Relaxed structures: P63mc MoN(10-10) on Fm-3m Au(100)

1 cell of MoN(10-10) on 4 of Au(100), with [1-210] along [011]; the film is strained by +3.1% and +1.4% in the plane and −1.7% along its normal. The learned potential PET-MAD placed the film on the substrate, for up to three pairs of terminations. DFT then relaxed up to 6 Å on each side of the interface, with the rest of the substrate held and the rest of the film rigid, and the same atoms of each slab alone.

The interface (24 Au, 24 Mo and 24 N atoms), relaxed in r2SCAN+rVV10:
72
Lattice="5.8147 0 0 0 5.8147 0 0 0 40.32" pbc="T T F"
Au 1.456 1.448 7.368
Au 4.364 1.448 7.368
Au 1.456 4.355 7.368
Au 4.364 4.355 7.368
Au 0.001 2.9 9.405
Au 2.908 2.9 9.405
Au 0.001 5.807 9.405
Au 2.908 5.807 9.405
Au 1.46 1.457 11.472
Au 4.368 1.457 11.472
Au 1.46 4.364 11.472
Au 4.368 4.364 11.472
Au 0.027 0.011 13.49
Au 0.033 2.91 13.53
Au 2.94 2.914 13.53
Au 2.935 5.812 13.49
Au 1.537 1.481 15.535
Au 4.445 4.344 15.535
Au 4.382 1.456 15.571
Au 1.475 4.369 15.571
Au 0.12 0.267 17.556
Au 3.028 5.558 17.556
Au 1.672 2.892 18.008
Au 4.58 2.933 18.01
N 3.108 0.078 19.684
N 0.2 5.745 19.684
Mo 1.526 1.42 20.381
Mo 4.698 1.422 20.384
Mo 1.794 4.402 20.381
Mo 4.436 4.403 20.384
N 3.11 2.837 21.01
N 0.205 2.987 21.01
N 4.569 0.011 21.963
N 1.662 5.814 21.959
Mo 0.218 1.435 22.628
Mo 3.119 4.39 22.631
Mo 3.106 1.505 22.736
Mo 0.204 4.318 22.736
N 1.662 2.908 23.527
N 4.572 2.913 23.518
N 0.208 0.13 24.364
N 3.111 5.7 24.363
Mo 1.804 1.447 25.176
Mo 4.427 1.466 25.155
Mo 1.515 4.363 25.163
Mo 4.71 4.369 25.158
N 0.19 2.793 25.962
N 3.111 3.041 25.953
N 4.559 0.034 26.805
N 1.655 5.778 26.819
Mo 3.087 1.471 27.484
Mo 0.124 4.351 27.492
Mo 0.208 1.448 27.723
Mo 3.163 4.379 27.716
N 1.647 2.947 28.411
N 4.554 2.882 28.423
N 3.108 0.104 29.264
N 0.196 5.724 29.268
Mo 1.546 1.439 30.045
Mo 4.66 1.422 30.068
Mo 1.75 4.398 30.058
Mo 4.454 4.386 30.052
N 3.102 2.828 30.803
N 0.196 2.994 30.803
N 1.655 0.033 31.944
N 4.564 5.8 31.951
Mo 0.168 1.533 32.304
Mo 3.072 4.293 32.3
Mo 3.158 1.615 32.397
Mo 0.261 4.215 32.392
N 1.666 2.883 33.082
N 4.57 2.948 33.081

The strained slab of P63mc MoN(10-10) alone (24 Mo and 24 N atoms), relaxed in r2SCAN+rVV10:
48
Lattice="5.8147 0 0 0 5.8147 0 0 0 26.88" pbc="T T F"
N 0.258 5.779 6.75
N 3.165 0.047 6.75
Mo 1.602 1.356 7.488
Mo 4.715 1.365 7.496
Mo 1.812 4.463 7.493
Mo 4.511 4.471 7.492
N 3.163 2.849 7.887
N 0.256 2.977 7.889
N 1.719 0.016 9.032
N 4.625 0 9.035
Mo 0.253 1.466 9.722
Mo 3.153 4.364 9.729
Mo 3.18 1.492 9.773
Mo 0.277 4.334 9.773
N 1.718 2.899 10.57
N 4.628 2.927 10.562
N 0.259 0.123 11.405
N 3.162 5.714 11.403
Mo 1.854 1.45 12.232
Mo 4.476 1.469 12.211
Mo 1.565 4.365 12.219
Mo 4.759 4.372 12.214
N 0.239 2.796 13.018
N 3.16 3.044 13.009
N 4.608 0.037 13.86
N 1.704 5.78 13.874
Mo 3.136 1.474 14.54
Mo 0.174 4.354 14.548
Mo 0.257 1.451 14.778
Mo 3.212 4.381 14.772
N 1.696 2.949 15.467
N 4.603 2.885 15.478
N 3.158 0.107 16.32
N 0.245 5.726 16.323
Mo 1.595 1.442 17.101
Mo 4.709 1.425 17.124
Mo 1.799 4.401 17.113
Mo 4.503 4.388 17.108
N 3.151 2.831 17.858
N 0.245 2.997 17.858
N 1.704 0.036 19
N 4.613 5.803 19.006
Mo 0.218 1.536 19.36
Mo 0.31 4.218 19.448
Mo 3.121 4.296 19.356
Mo 3.207 1.618 19.453
N 1.715 2.886 20.138
N 4.619 2.95 20.136

The strained slab of P63mc MoN(10-10) alone (24 Mo and 24 N atoms), relaxed in r2SCAN+rVV10:
48
Lattice="5.8147 0 0 0 5.8147 0 0 0 26.88" pbc="T T F"
N 0.48 0.048 6.752
N 3.385 5.763 6.751
Mo 4.699 1.332 7.466
Mo 1.984 1.372 7.511
Mo 4.894 4.435 7.506
Mo 1.787 4.475 7.469
N 0.463 2.839 7.91
N 3.369 2.968 7.888
N 4.891 0.052 9.034
N 1.978 5.756 9.037
Mo 3.387 1.451 9.743
Mo 0.47 4.346 9.747
Mo 0.571 1.47 9.766
Mo 3.478 4.328 9.754
N 4.874 2.814 10.572
N 1.974 2.998 10.567
N 3.383 0.022 11.39
N 0.476 5.771 11.41
Mo 1.902 1.462 12.104
Mo 4.755 4.342 12.112
Mo 4.838 1.439 12.343
Mo 1.979 4.37 12.336
N 0.467 2.926 13.016
N 3.371 2.877 13.03
N 1.937 0.126 13.862
N 4.829 5.691 13.865
Mo 3.527 1.438 14.676
Mo 0.335 1.457 14.655
Mo 0.618 4.36 14.658
Mo 3.238 4.354 14.663
N 1.922 2.792 15.475
N 4.833 3.018 15.473
N 0.479 0.035 16.321
N 3.385 5.77 16.327
Mo 4.781 1.442 17.085
Mo 1.864 4.359 17.081
Mo 1.983 1.398 17.178
Mo 4.891 4.404 17.171
N 0.474 2.863 17.861
N 3.382 2.938 17.86
N 4.847 0.036 18.973
N 1.942 5.777 18.986
Mo 0.563 1.571 19.414
Mo 3.326 1.556 19.398
Mo 3.477 4.236 19.408
Mo 0.418 4.253 19.393
N 4.849 2.849 20.139
N 1.94 2.961 20.138
